Relaxed structures from a DFT study of interstitial Co at the 30° Shockley partial in Si (Fd-3m)

They can include metastable forms and reference structures, such as a clean host or a free molecule. Learned potentials proposed many of the starting structures, and made any amorphous part.

The defect in the dipole's cell (CoSi576, charge -1), relaxed in r2SCAN:
577
Lattice="20.5541 -18.8822 0.9265 19.5229 18.8822 -0.7957 0 0 15.3992" pbc="T T T"
Si 11.991 9.026 -0.326
Si 27.568 9.823 -0.261
Si 16.501 5.887 -0.155
Si 25.386 6.669 -0.174
Si 25.363 9.019 -0.183
Si 14.235 9.798 -0.216
Si 14.261 12.16 -0.194
Si 16.553 3.531 -0.088
Si 23.232 3.529 -0.073
Si 23.175 5.882 -0.126
Si 18.727 6.668 -0.125
Si 18.705 9.025 -0.14
Si 20.929 9.807 -0.134
Si 20.935 12.165 -0.104
Si 23.155 12.949 -0.129
Si 16.492 12.969 -0.113
Si 23.188 15.306 -0.063
Si 21.023 2.741 -0.049
Si 16.523 15.335 -0.021
Si 18.779 16.107 -0.012
Si 12.379 -0.41 0.14
Si 18.918 -0.397 0.079
Si 14.552 0.39 0.066
Si 21.123 0.387 0.058
Si 25.756 -2.748 0.241
Si 12.421 -2.777 0.267
Si 10.286 -6.032 0.439
Si 10.282 -3.724 0.438
Si 30.264 -3.467 0.383
Si 30.309 -5.853 0.488
Si 8.047 -6.727 0.558
Si 5.873 -2.774 0.673
Si 32.518 -2.8 0.735
Si 5.948 -0.393 0.852
Si 3.783 0.407 0.946
Si 39.533 -0.409 1.077
Si 37.334 0.376 1.157
Si 4.061 2.761 1.167
Si 6.328 3.527 1.244
Si 6.374 5.891 1.318
Si 32.891 -0.52 1.399
Si 33.106 3.637 1.424
Si 33.129 5.97 1.481
Si 8.622 6.643 1.515
Si 28.705 6.714 1.613
Si 28.689 9.053 1.635
Si 10.869 9.834 1.57
Si 9.184 -0.623 1.719
Si 10.949 2.694 1.679
Si 30.923 2.84 1.663
Si 13.136 5.88 1.676
Si 26.509 5.894 1.739
Si 15.357 9.029 1.73
Si 13.174 3.517 1.759
Si 26.557 3.54 1.789
Si 19.844 5.881 1.809
Si 15.368 6.668 1.754
Si 22.062 6.664 1.8
Si 22.037 9.017 1.788
Si 17.588 9.813 1.781
Si 24.254 9.799 1.752
Si 24.252 12.148 1.777
Si 17.601 12.173 1.811
Si 19.831 12.956 1.83
Si 28.863 -0.375 1.941
Si 24.487 0.389 1.937
Si 17.682 2.744 1.86
Si 24.357 2.743 1.851
Si 19.9 3.526 1.865
Si 19.876 15.314 1.902
Si 22.104 16.106 1.886
Si 15.598 -0.399 2.04
Si 22.28 -0.399 1.973
Si 11.245 0.368 2.037
Si 17.804 0.391 2.001
Si 17.96 -16.13 2.108
Si 20.183 -15.322 2.087
Si 20.18 -3.533 2.109
Si 15.725 -2.752 2.127
Si 22.397 -2.752 2.112
Si 20.239 -12.963 2.156
Si 15.824 -12.151 2.21
Si 22.468 -12.179 2.169
Si 15.823 -9.803 2.233
Si 22.487 -9.818 2.196
Si 18.039 -9.021 2.194
Si 24.719 -9.04 2.241
Si 18.017 -6.669 2.179
Si 24.711 -6.677 2.217
Si 13.57 -5.903 2.245
Si 20.234 -5.887 2.167
Si 13.526 -3.551 2.193
Si 26.902 -3.524 2.206
Si 26.942 -5.889 2.292
Si 9.167 -2.883 2.33
Si 29.124 -2.707 2.273
Si 30.955 0.572 2.272
Si 29.197 -9.858 2.396
Si 11.387 -9.061 2.353
Si 11.374 -6.724 2.374
Si 31.447 -6.669 2.45
Si 6.941 -5.957 2.503
Si 6.958 -3.618 2.548
Si 33.635 -3.642 2.601
Si 33.708 -5.954 2.657
Si 7.254 0.365 2.7
Si 35.951 -2.79 2.835
Si 2.71 -0.407 2.864
Si 0.519 0.397 2.918
Si 36.252 -0.406 3.082
Co 34.12 -1.514 3.234
Si 34.167 0.646 3.199
Si 7.476 2.706 3.152
Si 34.209 2.944 3.341
Si 32.027 6.724 3.434
Si 9.747 3.433 3.535
Si 29.805 3.702 3.545
Si 9.753 5.824 3.474
Si 29.792 6.014 3.547
Si 11.993 9.031 3.524
Si 11.988 6.65 3.574
Si 14.233 9.812 3.646
Si 27.583 9.809 3.588
Si 14.319 2.737 3.725
Si 27.663 2.763 3.714
Si 16.496 5.883 3.696
Si 23.185 5.881 3.722
Si 18.722 6.667 3.725
Si 25.397 6.673 3.672
Si 18.705 9.025 3.708
Si 25.369 9.023 3.666
Si 20.929 9.809 3.715
Si 14.263 12.179 3.681
Si 20.941 12.167 3.743
Si 16.501 12.959 3.745
Si 23.164 12.951 3.718
Si 27.719 0.397 3.836
Si 21.031 2.742 3.799
Si 16.545 3.526 3.764
Si 23.24 3.527 3.774
Si 16.539 15.318 3.807
Si 23.21 15.31 3.781
Si 18.779 16.109 3.842
Si 18.96 -0.395 3.916
Si 25.541 -0.396 3.908
Si 14.439 0.387 3.947
Si 21.165 0.389 3.895
Si 21.272 -16.117 4.003
Si 23.514 -15.321 4.025
Si 19.057 -2.748 4.024
Si 12.226 -0.428 4.047
Si 16.922 -15.272 4.058
Si 23.576 -12.962 4.097
Si 16.934 -12.926 4.12
Si 19.15 -12.152 4.09
Si 19.153 -9.8 4.117
Si 21.375 -9.024 4.118
Si 21.355 -6.67 4.101
Si 16.903 -5.889 4.105
Si 23.58 -5.893 4.126
Si 16.849 -3.537 4.051
Si 23.529 -3.537 4.059
Si 12.413 -2.773 4.124
Si 25.749 -2.745 4.096
Si 25.818 -12.186 4.16
Si 25.846 -9.817 4.179
Si 14.713 -9.025 4.169
Si 14.693 -6.677 4.158
Si 28.104 -6.652 4.241
Si 30.374 -3.426 4.248
Si 12.507 -9.828 4.25
Si 28.087 -9.034 4.292
Si 10.243 -5.913 4.296
Si 30.341 -5.819 4.331
Si 10.222 -3.552 4.302
Si 8.045 -6.726 4.41
Si 5.914 -2.792 4.516
Si 32.668 -2.725 4.575
Si 6.129 -0.43 4.639
Si 3.921 0.391 4.748
Si 30.985 0.586 4.722
Si 33.058 -0.382 5.039
Si 39.486 -0.405 4.965
Si 37.296 0.408 5.028
Si 4.081 2.755 5.005
Si 6.344 3.52 5.077
Si 6.386 5.889 5.159
Si 33.12 3.66 5.305
Si 30.941 2.845 5.376
Si 33.135 5.987 5.35
Si 8.631 6.649 5.359
Si 10.876 9.85 5.419
Si 10.922 2.68 5.544
Si 13.127 5.869 5.529
Si 28.702 6.717 5.509
Si 28.689 9.055 5.508
Si 13.159 3.501 5.614
Si 26.55 3.544 5.637
Si 26.504 5.896 5.595
Si 15.363 6.659 5.606
Si 22.064 6.664 5.645
Si 15.356 9.021 5.58
Si 22.037 9.016 5.635
Si 17.59 9.804 5.633
Si 24.253 9.797 5.601
Si 24.248 12.146 5.631
Si 29.011 -0.354 5.69
Si 17.687 2.745 5.705
Si 24.351 2.744 5.708
Si 19.903 3.528 5.712
Si 19.847 5.882 5.655
Si 17.611 12.163 5.66
Si 19.839 12.955 5.677
Si 19.891 15.314 5.743
Si 22.12 16.107 5.728
Si 15.633 -0.399 5.844
Si 17.83 0.393 5.821
Si 24.453 0.39 5.828
Si 20.184 -15.313 5.944
Si 22.255 -0.4 5.851
Si 17.958 -16.107 5.975
Si 20.24 -12.955 6.009
Si 22.468 -12.17 6.023
Si 22.49 -9.81 6.047
Si 18.041 -9.018 6.047
Si 18.016 -6.667 6.034
Si 20.233 -5.887 6.02
Si 13.532 -3.554 6.041
Si 20.177 -3.534 5.962
Si 15.73 -2.753 5.968
Si 22.393 -2.753 5.965
Si 11.088 0.349 5.987
Si 15.83 -12.142 6.062
Si 15.825 -9.796 6.086
Si 24.724 -9.03 6.092
Si 24.72 -6.667 6.065
Si 13.575 -5.906 6.087
Si 26.955 -5.875 6.135
Si 26.929 -3.507 6.05
Si 29.167 -2.689 6.102
Si 29.204 -9.849 6.243
Si 11.387 -9.064 6.18
Si 11.377 -6.728 6.176
Si 31.449 -6.648 6.299
Si 9.141 -2.873 6.308
Si 6.935 -5.96 6.357
Si 6.94 -3.622 6.427
Si 33.691 -5.882 6.509
Si 33.72 -3.509 6.552
Si 35.984 -2.759 6.661
Si 2.777 -0.406 6.662
Si 0.584 0.398 6.726
Si 7.089 0.394 6.653
Si 36.158 -0.396 6.939
Si 9.14 -0.62 6.963
Si 7.447 2.724 7.022
Si 33.957 0.433 7.057
Si 34.171 2.793 7.187
Si 9.746 5.832 7.327
Si 32.026 6.736 7.294
Si 9.731 3.443 7.391
Si 29.861 3.538 7.38
Si 29.834 5.902 7.391
Si 11.985 6.652 7.423
Si 11.993 9.033 7.371
Si 27.568 9.822 7.438
Si 16.502 5.885 7.544
Si 25.386 6.669 7.524
Si 25.363 9.019 7.516
Si 14.234 9.814 7.489
Si 14.256 12.182 7.506
Si 27.86 0.416 7.626
Si 14.332 2.736 7.571
Si 21.022 2.741 7.65
Si 27.668 2.763 7.557
Si 16.553 3.53 7.611
Si 23.231 3.53 7.625
Si 23.175 5.882 7.573
Si 18.728 6.666 7.576
Si 18.707 9.022 7.561
Si 20.931 9.807 7.565
Si 20.938 12.164 7.595
Si 23.158 12.949 7.571
Si 16.498 12.958 7.581
Si 16.549 15.32 7.647
Si 23.191 15.306 7.638
Si 25.645 -0.394 7.727
Si 18.795 16.107 7.683
Si 21.289 -16.115 7.846
Si 12.38 -0.411 7.84
Si 18.917 -0.397 7.777
Si 14.552 0.389 7.765
Si 21.122 0.387 7.755
Si 16.868 -15.301 7.914
Si 23.529 -15.323 7.866
Si 23.583 -12.963 7.941
Si 19.135 -12.167 7.942
Si 21.358 -6.671 7.95
Si 16.84 -3.534 7.903
Si 23.535 -3.533 7.905
Si 19.048 -2.75 7.874
Si 25.763 -2.746 7.937
Si 16.913 -12.947 7.975
Si 25.825 -12.192 8.004
Si 19.149 -9.81 7.967
Si 25.848 -9.822 8.026
Si 14.707 -9.027 8.022
Si 21.372 -9.028 7.969
Si 14.682 -6.678 8.012
Si 16.893 -5.888 7.958
Si 23.584 -5.891 7.974
Si 12.421 -2.778 7.966
Si 12.49 -9.804 8.108
Si 28.086 -9.037 8.141
Si 28.092 -6.656 8.091
Si 10.287 -6.034 8.14
Si 10.282 -3.725 8.139
Si 30.332 -3.437 8.117
Si 30.328 -5.83 8.188
Si 8.047 -6.728 8.258
Si 5.876 -2.774 8.374
Si 32.605 -2.71 8.493
Si 5.951 -0.393 8.552
Si 3.787 0.408 8.646
Si 39.55 -0.407 8.774
Si 37.359 0.395 8.828
Si 4.063 2.763 8.866
Si 6.331 3.53 8.944
Si 32.831 -0.375 8.992
Si 6.377 5.895 9.017
Si 33.12 3.611 9.15
Si 33.134 5.95 9.193
Si 8.626 6.649 9.214
Si 28.704 6.715 9.313
Si 28.688 9.054 9.335
Si 10.877 9.843 9.269
Si 9.185 -0.623 9.418
Si 10.95 2.694 9.378
Si 30.912 2.87 9.357
Si 13.137 5.88 9.374
Si 26.507 5.896 9.438
Si 15.358 9.027 9.426
Si 24.354 2.744 9.549
Si 13.174 3.517 9.458
Si 26.553 3.543 9.486
Si 19.845 5.88 9.509
Si 15.369 6.666 9.452
Si 22.062 6.663 9.5
Si 22.038 9.017 9.487
Si 17.589 9.811 9.48
Si 24.254 9.799 9.451
Si 24.253 12.148 9.477
Si 17.602 12.172 9.51
Si 19.833 12.954 9.529
Si 28.836 -0.376 9.639
Si 24.482 0.39 9.632
Si 17.683 2.742 9.559
Si 19.901 3.526 9.565
Si 19.879 15.312 9.602
Si 22.107 16.106 9.586
Si 15.599 -0.399 9.739
Si 22.276 -0.399 9.671
Si 11.246 0.368 9.736
Si 17.805 0.39 9.7
Si 17.964 -16.116 9.806
Si 20.189 -15.32 9.786
Si 20.176 -3.534 9.807
Si 15.725 -2.752 9.827
Si 22.392 -2.753 9.807
Si 20.24 -12.962 9.855
Si 15.822 -12.152 9.915
Si 22.469 -12.178 9.869
Si 15.821 -9.804 9.936
Si 22.487 -9.818 9.896
Si 18.038 -9.023 9.895
Si 24.72 -9.039 9.94
Si 18.016 -6.671 9.879
Si 24.71 -6.677 9.915
Si 13.569 -5.902 9.946
Si 20.233 -5.889 9.866
Si 13.526 -3.55 9.893
Si 26.903 -3.525 9.904
Si 26.941 -5.889 9.989
Si 9.168 -2.882 10.03
Si 29.128 -2.706 9.976
Si 30.9 0.61 9.97
Si 29.202 -9.85 10.095
Si 11.385 -9.058 10.06
Si 11.373 -6.721 10.078
Si 31.451 -6.656 10.148
Si 6.941 -5.957 10.203
Si 6.96 -3.618 10.249
Si 33.7 -5.901 10.349
Si 33.738 -3.534 10.404
Si 7.255 0.365 10.4
Si 36.009 -2.774 10.512
Si 2.714 -0.407 10.564
Si 0.523 0.397 10.619
Si 36.288 -0.419 10.748
Si 34.119 0.373 10.859
Si 7.476 2.705 10.852
Si 34.199 2.757 11.026
Si 32.031 6.714 11.138
Si 9.747 3.433 11.234
Si 29.798 3.712 11.249
Si 9.753 5.824 11.173
Si 29.79 6.021 11.25
Si 11.992 9.028 11.223
Si 11.988 6.648 11.272
Si 14.233 9.808 11.339
Si 27.582 9.808 11.289
Si 14.319 2.736 11.425
Si 27.656 2.769 11.413
Si 16.497 5.88 11.393
Si 23.185 5.881 11.422
Si 18.722 6.667 11.425
Si 25.396 6.673 11.372
Si 18.704 9.025 11.409
Si 25.368 9.023 11.366
Si 20.93 9.808 11.414
Si 14.251 12.176 11.361
Si 20.941 12.166 11.444
Si 16.491 12.955 11.44
Si 23.164 12.951 11.418
Si 27.698 0.401 11.534
Si 21.031 2.741 11.499
Si 16.547 3.523 11.462
Si 23.24 3.527 11.474
Si 16.535 15.316 11.52
Si 23.21 15.309 11.483
Si 18.779 16.105 11.543
Si 18.96 -0.395 11.616
Si 25.525 -0.399 11.606
Si 14.44 0.387 11.647
Si 21.165 0.388 11.596
Si 21.273 -16.117 11.704
Si 23.515 -15.323 11.725
Si 19.057 -2.749 11.723
Si 12.226 -0.427 11.747
Si 16.882 -15.318 11.757
Si 16.916 -12.961 11.819
Si 23.574 -12.964 11.797
Si 19.135 -12.173 11.79
Si 19.144 -9.816 11.816
Si 21.368 -9.034 11.817
Si 21.349 -6.677 11.8
Si 16.903 -5.89 11.806
Si 23.574 -5.899 11.824
Si 16.849 -3.538 11.751
Si 23.516 -3.542 11.753
Si 12.414 -2.772 11.824
Si 25.732 -2.748 11.785
Si 25.816 -12.189 11.86
Si 25.843 -9.821 11.879
Si 14.713 -9.026 11.87
Si 14.692 -6.677 11.859
Si 28.09 -6.661 11.941
Si 12.509 -9.835 11.953
Si 28.083 -9.041 11.992
Si 10.241 -5.909 11.997
Si 30.329 -5.843 12.035
Si 10.223 -3.549 12.002
Si 30.337 -3.454 11.964
Si 8.045 -6.726 12.11
Si 5.914 -2.793 12.216
Si 32.624 -2.737 12.325
Si 6.128 -0.431 12.339
Si 30.94 0.6 12.426
Si 3.92 0.389 12.45
Si 39.488 -0.409 12.665
Si 37.294 0.39 12.737
Si 4.08 2.753 12.706
Si 32.988 -0.416 12.768
Si 6.343 3.518 12.777
Si 6.384 5.886 12.858
Si 33.139 3.596 12.979
Si 33.142 5.939 13.039
Si 30.935 2.854 13.081
Si 8.629 6.644 13.059
Si 10.873 9.838 13.12
Si 10.921 2.68 13.243
Si 13.127 5.868 13.228
Si 28.701 6.717 13.213
Si 28.689 9.055 13.209
Si 13.159 3.501 13.312
Si 26.549 3.545 13.34
Si 26.503 5.897 13.296
Si 15.364 6.655 13.301
Si 22.064 6.663 13.345
Si 15.358 9.016 13.273
Si 22.036 9.016 13.335
Si 17.587 9.809 13.331
Si 24.252 9.797 13.301
Si 24.247 12.146 13.331
Si 28.981 -0.36 13.386
Si 17.687 2.745 13.405
Si 24.351 2.744 13.409
Si 19.903 3.527 13.412
Si 19.846 5.882 13.355
Si 17.603 12.17 13.364
Si 19.835 12.953 13.376
Si 22.114 16.106 13.427
Si 15.633 -0.399 13.544
Si 17.831 0.393 13.521
Si 24.451 0.39 13.532
Si 19.883 15.311 13.451
Si 20.177 -15.322 13.644
Si 22.253 -0.402 13.553
Si 17.95 -16.122 13.668
Si 20.233 -12.964 13.708
Si 22.462 -12.176 13.722
Si 22.484 -9.817 13.746
Si 18.038 -9.026 13.746
Si 18.014 -6.672 13.733
Si 20.231 -5.891 13.72
Si 13.533 -3.553 13.741
Si 20.175 -3.536 13.661
Si 26.892 -3.517 13.739
Si 15.731 -2.752 13.668
Si 22.39 -2.755 13.664
Si 11.088 0.349 13.687
Si 15.826 -12.157 13.759
Si 15.822 -9.808 13.785
Si 24.717 -9.037 13.791
Si 24.711 -6.674 13.764
Si 13.575 -5.905 13.787
Si 26.943 -5.885 13.835
Si 29.116 -2.698 13.795
Si 29.2 -9.856 13.944
Si 11.386 -9.061 13.877
Si 11.377 -6.726 13.874
Si 31.441 -6.663 14.003
Si 9.14 -2.871 14.008
Si 6.934 -5.96 14.057
Si 6.94 -3.622 14.127
Si 33.69 -5.915 14.205
Si 33.718 -3.551 14.253
Si 35.975 -2.767 14.379
Si 2.771 -0.406 14.362
Si 0.576 0.395 14.433
Si 7.088 0.393 14.353
Si 36.144 -0.405 14.649
Si 9.139 -0.62 14.663
Si 7.446 2.723 14.722
Si 33.927 0.368 14.824
Si 34.156 2.744 14.893
Si 9.744 5.828 15.028
Si 32.028 6.729 14.973
Si 9.73 3.441 15.091
Si 29.865 3.533 15.093
Si 29.836 5.898 15.093
Si 11.983 6.648 15.123
Si 27.863 0.416 15.338
Si 14.332 2.737 15.271
Si 27.669 2.762 15.258
Si 25.647 -0.396 15.429
Si 21.285 -16.119 15.547
Si 16.854 -15.33 15.615
Si 23.525 -15.327 15.565
Si 23.578 -12.968 15.64
Si 19.128 -12.177 15.642
Si 21.355 -6.675 15.65
Si 16.841 -3.535 15.603
Si 23.531 -3.535 15.605
Si 19.049 -2.75 15.575
Si 16.905 -12.968 15.671
Si 25.82 -12.198 15.704
Si 19.144 -9.818 15.666
Si 25.841 -9.83 15.726
Si 14.707 -9.029 15.718
Si 21.368 -9.033 15.668
Si 14.682 -6.68 15.71
Si 16.893 -5.888 15.656
Si 23.582 -5.894 15.675
Si 12.491 -9.81 15.796
Si 28.077 -9.05 15.841
Si 28.079 -6.672 15.791
